Relaxed structures: AgIn with Zn on 1 of 10 In sites

The cell and atoms relaxed within their starting symmetry. The learned potential PET-MAD chose the sites of any additives.

The crystal (Ag10In9Zn), relaxed in r2SCAN:
{"group": "P-1", "cell": {"a": 7.197, "b": 7.377, "c": 8.016, "alpha": 78.04, "beta": 80.17, "gamma": 83.39}, "sites": [["Ag", "2i", 0.0488, 0.4792, 0.8122], ["Ag", "2i", 0.1713, 0.7749, 0.2686], ["Ag", "2i", 0.2016, 0.0394, 0.7733], ["Ag", "2i", 0.408, 0.0496, 0.3338], ["Ag", "2i", 0.4324, 0.3262, 0.7868], ["In", "1b", 0, 0, 0.5], ["In", "2i", 0.1278, 0.1799, 0.0925], ["In", "2i", 0.1911, 0.3754, 0.4561], ["In", "2i", 0.3265, 0.6512, 0.9594], ["In", "2i", 0.3663, 0.6963, 0.5727], ["Zn", "1d", 0.5, 0, 0]]}
